Relaxed structures from a DFT study of CF2C(O)CC(CF)O adsorbed on Cu(111)

They can include metastable forms and reference structures, such as a clean host or a free molecule. Learned potentials proposed many of the starting structures, and made any amorphous part.

A slab (C5Cu100F3O2), relaxed in rev-vdW-DF2 with the first 50 atoms held:
110
Lattice="12.7551 0 0 -6.3776 11.0463 0 0 0 25" pbc="T T F"
Cu 1.275 0.736 6
Cu 3.826 0.736 6
Cu 6.378 0.736 6
Cu 8.929 0.736 6
Cu 11.48 0.736 6
Cu 0 2.946 6
Cu 2.551 2.946 6
Cu 5.102 2.946 6
Cu 7.653 2.946 6
Cu 10.204 2.946 6
Cu -1.276 5.155 6
Cu 1.275 5.155 6
Cu 3.826 5.155 6
Cu 6.378 5.155 6
Cu 8.929 5.155 6
Cu -2.551 7.364 6
Cu 0 7.364 6
Cu 2.551 7.364 6
Cu 5.102 7.364 6
Cu 7.653 7.364 6
Cu -3.827 9.573 6
Cu -1.276 9.573 6
Cu 1.275 9.573 6
Cu 3.826 9.573 6
Cu 6.378 9.573 6
Cu 0 0 8.083
Cu 2.551 0 8.083
Cu 5.102 0 8.083
Cu 7.653 0 8.083
Cu 10.204 0 8.083
Cu -1.276 2.209 8.083
Cu 1.276 2.209 8.083
Cu 3.826 2.209 8.083
Cu 6.378 2.209 8.083
Cu 8.929 2.209 8.083
Cu -2.551 4.418 8.083
Cu 0 4.418 8.083
Cu 2.551 4.418 8.083
Cu 5.102 4.418 8.083
Cu 7.653 4.418 8.083
Cu -3.827 6.628 8.083
Cu -1.276 6.628 8.083
Cu 1.275 6.628 8.083
Cu 3.826 6.628 8.083
Cu 6.378 6.628 8.083
Cu -5.102 8.837 8.083
Cu -2.551 8.837 8.083
Cu 0 8.837 8.083
Cu 2.551 8.837 8.083
Cu 5.102 8.837 8.083
Cu 2.565 1.494 10.145
Cu 5.104 1.483 10.142
Cu 7.637 1.486 10.143
Cu 3.823 3.682 10.143
Cu 6.375 3.7 10.143
Cu 8.917 3.693 10.142
Cu -2.556 5.894 10.149
Cu 5.1 5.9 10.137
Cu 7.647 5.912 10.145
Cu -3.831 8.108 10.148
Cu 1.259 8.091 10.147
Cu 3.818 8.09 10.136
Cu -2.556 10.315 10.144
Cu 2.534 10.31 10.141
Cu -0.012 1.464 10.158
Cu 10.197 1.467 10.159
Cu -1.273 3.67 10.171
Cu 1.259 3.66 10.172
Cu 0.008 5.863 10.178
Cu 2.53 5.873 10.155
Cu -1.283 8.095 10.154
Cu 6.376 8.142 10.181
Cu -5.113 10.333 10.187
Cu -0.01 10.311 10.152
Cu 5.095 10.31 10.167
Cu 3.883 0.731 12.202
Cu 6.367 0.73 12.221
Cu 8.845 0.727 12.199
Cu 11.315 0.724 12.223
Cu 1.397 0.838 12.207
Cu 5.142 2.95 12.206
Cu 7.629 2.959 12.215
Cu 10.114 2.96 12.213
Cu -1.32 5.151 12.218
Cu 3.875 5.186 12.181
Cu 6.383 5.178 12.207
Cu 8.901 5.177 12.214
Cu -0.017 7.339 12.216
Cu 2.518 7.348 12.19
Cu -2.566 7.367 12.221
Cu 5.085 7.374 12.198
Cu 7.645 7.392 12.218
Cu 3.735 9.523 12.168
Cu -3.811 9.584 12.199
Cu -1.282 9.558 12.218
Cu 1.234 9.555 12.214
Cu -0.145 2.88 12.279
Cu 2.665 2.992 12.294
Cu 1.235 5.096 12.303
Cu 6.357 9.575 12.303
C 0.657 1.946 13.829
C 1.957 4.048 13.85
O 5.801 10.891 13.815
C 0.353 0.653 14.386
C 1.2 3.048 14.658
F 2.704 4.851 14.667
C 1.044 0.109 15.455
O 1.048 3.149 15.873
F -5.579 9.943 15.9
F 2.042 0.668 16.084

A slab (C5Cu100F3O2), relaxed in rev-vdW-DF2 with the first 50 atoms held:
110
Lattice="12.7551 0 0 -6.3776 11.0463 0 0 0 25" pbc="T T F"
Cu 1.275 0.736 6
Cu 3.826 0.736 6
Cu 6.378 0.736 6
Cu 8.929 0.736 6
Cu 11.48 0.736 6
Cu 0 2.946 6
Cu 2.551 2.946 6
Cu 5.102 2.946 6
Cu 7.653 2.946 6
Cu 10.204 2.946 6
Cu -1.276 5.155 6
Cu 1.275 5.155 6
Cu 3.826 5.155 6
Cu 6.378 5.155 6
Cu 8.929 5.155 6
Cu -2.551 7.364 6
Cu 0 7.364 6
Cu 2.551 7.364 6
Cu 5.102 7.364 6
Cu 7.653 7.364 6
Cu -3.827 9.573 6
Cu -1.276 9.573 6
Cu 1.275 9.573 6
Cu 3.826 9.573 6
Cu 6.378 9.573 6
Cu 0 0 8.083
Cu 2.551 0 8.083
Cu 5.102 0 8.083
Cu 7.653 0 8.083
Cu 10.204 0 8.083
Cu -1.276 2.209 8.083
Cu 1.276 2.209 8.083
Cu 3.826 2.209 8.083
Cu 6.378 2.209 8.083
Cu 8.929 2.209 8.083
Cu -2.551 4.418 8.083
Cu 0 4.418 8.083
Cu 2.551 4.418 8.083
Cu 5.102 4.418 8.083
Cu 7.653 4.418 8.083
Cu -3.827 6.628 8.083
Cu -1.276 6.628 8.083
Cu 1.275 6.628 8.083
Cu 3.826 6.628 8.083
Cu 6.378 6.628 8.083
Cu -5.102 8.837 8.083
Cu -2.551 8.837 8.083
Cu 0 8.837 8.083
Cu 2.551 8.837 8.083
Cu 5.102 8.837 8.083
Cu 5.097 1.479 10.144
Cu 10.187 1.473 10.142
Cu 3.841 3.704 10.145
Cu 6.38 3.692 10.142
Cu 8.913 3.695 10.143
Cu -2.563 5.903 10.142
Cu 5.099 5.892 10.143
Cu 7.651 5.91 10.143
Cu -3.832 8.122 10.145
Cu -1.281 8.103 10.149
Cu 6.376 8.11 10.137
Cu -2.555 10.318 10.148
Cu 2.535 10.3 10.147
Cu 5.094 10.3 10.136
Cu -0.007 1.473 10.167
Cu 2.54 1.497 10.187
Cu 7.643 1.474 10.152
Cu -1.282 3.677 10.159
Cu 1.264 3.673 10.158
Cu 0.002 5.879 10.172
Cu 2.535 5.869 10.172
Cu 1.283 8.072 10.178
Cu 3.806 8.082 10.154
Cu -0.008 10.305 10.154
Cu -5.103 10.352 10.181
Cu 3.843 0.747 12.199
Cu 6.372 0.721 12.218
Cu 8.887 0.718 12.214
Cu 11.389 0.687 12.168
Cu -0.164 2.934 12.223
Cu 5.158 2.941 12.202
Cu 7.643 2.94 12.221
Cu 10.121 2.937 12.199
Cu 2.672 3.049 12.207
Cu -1.365 5.169 12.213
Cu 6.418 5.16 12.206
Cu 8.905 5.168 12.215
Cu -2.578 7.387 12.214
Cu -0.044 7.361 12.218
Cu 5.151 7.396 12.181
Cu 7.659 7.388 12.207
Cu 1.259 9.548 12.216
Cu -3.834 9.601 12.218
Cu -1.29 9.576 12.221
Cu 3.794 9.557 12.19
Cu 6.361 9.584 12.198
Cu 1.256 0.739 12.304
Cu 1.131 5.09 12.28
Cu 3.941 5.203 12.294
Cu 2.511 7.306 12.302
O 0.698 2.053 13.815
C 1.933 4.154 13.83
C 3.232 6.256 13.85
C 1.625 2.864 14.39
C 2.472 5.258 14.659
F 3.977 7.06 14.668
C 2.307 2.322 15.465
F 2.056 1.112 15.912
O 2.316 5.363 15.873
F 3.302 2.881 16.099

A slab (C5Cu100F3O2), relaxed in rev-vdW-DF2 with the first 50 atoms held:
110
Lattice="12.7551 0 0 -6.3776 11.0463 0 0 0 25" pbc="T T F"
Cu 1.275 0.736 6
Cu 3.826 0.736 6
Cu 6.378 0.736 6
Cu 8.929 0.736 6
Cu 11.48 0.736 6
Cu 0 2.946 6
Cu 2.551 2.946 6
Cu 5.102 2.946 6
Cu 7.653 2.946 6
Cu 10.204 2.946 6
Cu -1.276 5.155 6
Cu 1.275 5.155 6
Cu 3.826 5.155 6
Cu 6.378 5.155 6
Cu 8.929 5.155 6
Cu -2.551 7.364 6
Cu 0 7.364 6
Cu 2.551 7.364 6
Cu 5.102 7.364 6
Cu 7.653 7.364 6
Cu -3.827 9.573 6
Cu -1.276 9.573 6
Cu 1.275 9.573 6
Cu 3.826 9.573 6
Cu 6.378 9.573 6
Cu 0 0 8.083
Cu 2.551 0 8.083
Cu 5.102 0 8.083
Cu 7.653 0 8.083
Cu 10.204 0 8.083
Cu -1.276 2.209 8.083
Cu 1.276 2.209 8.083
Cu 3.826 2.209 8.083
Cu 6.378 2.209 8.083
Cu 8.929 2.209 8.083
Cu -2.551 4.418 8.083
Cu 0 4.418 8.083
Cu 2.551 4.418 8.083
Cu 5.102 4.418 8.083
Cu 7.653 4.418 8.083
Cu -3.827 6.628 8.083
Cu -1.276 6.628 8.083
Cu 1.275 6.628 8.083
Cu 3.826 6.628 8.083
Cu 6.378 6.628 8.083
Cu -5.102 8.837 8.083
Cu -2.551 8.837 8.083
Cu 0 8.837 8.083
Cu 2.551 8.837 8.083
Cu 5.102 8.837 8.083
Cu 5.109 1.478 10.132
Cu 7.662 1.494 10.14
Cu 10.2 1.489 10.145
Cu 6.372 3.684 10.135
Cu 8.929 3.709 10.143
Cu 2.528 5.88 10.15
Cu 5.085 5.877 10.135
Cu 3.802 8.102 10.141
Cu -5.129 10.311 10.149
Cu -2.514 10.337 10.095
Cu 0.014 10.319 10.134
Cu 2.542 10.323 10.142
Cu 2.534 1.447 10.182
Cu 0.004 1.467 10.187
Cu -1.283 3.698 10.15
Cu 1.284 3.652 10.189
Cu 3.799 3.657 10.162
Cu -2.562 5.931 10.195
Cu -0.014 5.887 10.157
Cu 7.643 5.916 10.164
Cu -3.84 8.108 10.174
Cu -1.306 8.095 10.177
Cu 1.255 8.101 10.153
Cu 6.366 8.105 10.165
Cu 5.093 10.307 10.166
Cu -3.699 9.703 12.052
Cu 11.397 0.749 12.221
Cu 6.438 0.75 12.201
Cu 8.918 0.751 12.217
Cu -0.053 2.953 12.224
Cu 5.142 2.964 12.187
Cu 7.66 2.967 12.205
Cu 10.178 2.974 12.215
Cu 1.248 5.129 12.223
Cu 3.78 5.131 12.192
Cu 6.336 5.135 12.19
Cu -1.309 5.186 12.233
Cu 8.913 5.175 12.22
Cu -0.016 7.349 12.219
Cu 2.502 7.343 12.214
Cu 4.997 7.311 12.167
Cu 7.564 7.297 12.244
Cu -1.181 9.595 12.174
Cu 1.283 9.569 12.218
Cu 3.755 9.562 12.206
Cu 6.223 9.555 12.246
Cu 3.966 0.792 12.252
Cu 2.495 2.87 12.343
Cu 1.126 0.684 12.356
Cu -2.598 7.465 12.44
O 7.282 8.639 13.781
C -4.251 10.702 13.757
C 3.288 1.858 13.858
C -4.362 9.302 14.052
C -3.187 8.418 14.345
C 2.834 0.633 14.608
F 3.988 2.682 14.689
F -2.104 9.058 14.865
F -3.475 7.365 15.154
O 3.03 0.488 15.81

A slab (C5Cu100F3O2), relaxed in rev-vdW-DF2 with the first 50 atoms held:
110
Lattice="12.7551 0 0 -6.3776 11.0463 0 0 0 25" pbc="T T F"
Cu 1.275 0.736 6
Cu 3.826 0.736 6
Cu 6.378 0.736 6
Cu 8.929 0.736 6
Cu 11.48 0.736 6
Cu 0 2.946 6
Cu 2.551 2.946 6
Cu 5.102 2.946 6
Cu 7.653 2.946 6
Cu 10.204 2.946 6
Cu -1.276 5.155 6
Cu 1.275 5.155 6
Cu 3.826 5.155 6
Cu 6.378 5.155 6
Cu 8.929 5.155 6
Cu -2.551 7.364 6
Cu 0 7.364 6
Cu 2.551 7.364 6
Cu 5.102 7.364 6
Cu 7.653 7.364 6
Cu -3.827 9.573 6
Cu -1.276 9.573 6
Cu 1.275 9.573 6
Cu 3.826 9.573 6
Cu 6.378 9.573 6
Cu 0 0 8.083
Cu 2.551 0 8.083
Cu 5.102 0 8.083
Cu 7.653 0 8.083
Cu 10.204 0 8.083
Cu -1.276 2.209 8.083
Cu 1.276 2.209 8.083
Cu 3.826 2.209 8.083
Cu 6.378 2.209 8.083
Cu 8.929 2.209 8.083
Cu -2.551 4.418 8.083
Cu 0 4.418 8.083
Cu 2.551 4.418 8.083
Cu 5.102 4.418 8.083
Cu 7.653 4.418 8.083
Cu -3.827 6.628 8.083
Cu -1.276 6.628 8.083
Cu 1.275 6.628 8.083
Cu 3.826 6.628 8.083
Cu 6.378 6.628 8.083
Cu -5.102 8.837 8.083
Cu -2.551 8.837 8.083
Cu 0 8.837 8.083
Cu 2.551 8.837 8.083
Cu 5.102 8.837 8.083
Cu 5.07 1.474 10.135
Cu -1.238 3.692 10.109
Cu 1.292 3.699 10.121
Cu 3.831 3.693 10.128
Cu 0.012 5.906 10.126
Cu 2.574 5.904 10.134
Cu 5.123 5.892 10.144
Cu -1.289 8.092 10.147
Cu 1.278 8.095 10.134
Cu 3.834 8.101 10.139
Cu 6.38 8.101 10.143
Cu -0.018 10.296 10.139
Cu -0.039 1.468 10.2
Cu 2.498 1.475 10.184
Cu 7.639 1.473 10.159
Cu 10.175 1.473 10.162
Cu 6.392 3.675 10.168
Cu 8.935 3.675 10.197
Cu -2.577 5.878 10.176
Cu 7.684 5.865 10.208
Cu -3.844 8.103 10.152
Cu -5.127 10.341 10.198
Cu -2.574 10.307 10.15
Cu 2.534 10.313 10.162
Cu 5.085 10.325 10.174
Cu 10.43 3.034 12.123
Cu 8.781 0.61 12.233
Cu 3.761 0.726 12.211
Cu 6.248 0.679 12.163
Cu 5.066 2.94 12.2
Cu 7.533 2.922 12.243
Cu 0.165 3.042 12.176
Cu 2.626 2.996 12.181
Cu 1.319 5.224 12.181
Cu 3.841 5.18 12.21
Cu 6.362 5.155 12.23
Cu -1.209 5.251 12.155
Cu 7.644 7.346 12.224
Cu -2.587 7.38 12.206
Cu -0.012 7.388 12.204
Cu 2.545 7.369 12.208
Cu 5.097 7.354 12.212
Cu 1.208 9.521 12.195
Cu 3.781 9.514 12.21
Cu 6.333 9.546 12.218
Cu -3.877 9.574 12.228
Cu -1.337 9.553 12.214
Cu 11.319 0.654 12.305
Cu 1.193 0.713 12.362
Cu 8.926 5.101 12.468
O 8.518 1.95 13.757
C 10.921 1.872 13.867
O 0.578 2.021 13.908
C 9.692 4.011 13.946
C 9.665 2.554 14.047
C -0.605 2.111 14.559
F -2.129 4.604 14.753
C -0.575 2.374 15.906
F 0.538 2.466 16.6
F 11.116 2.507 16.673
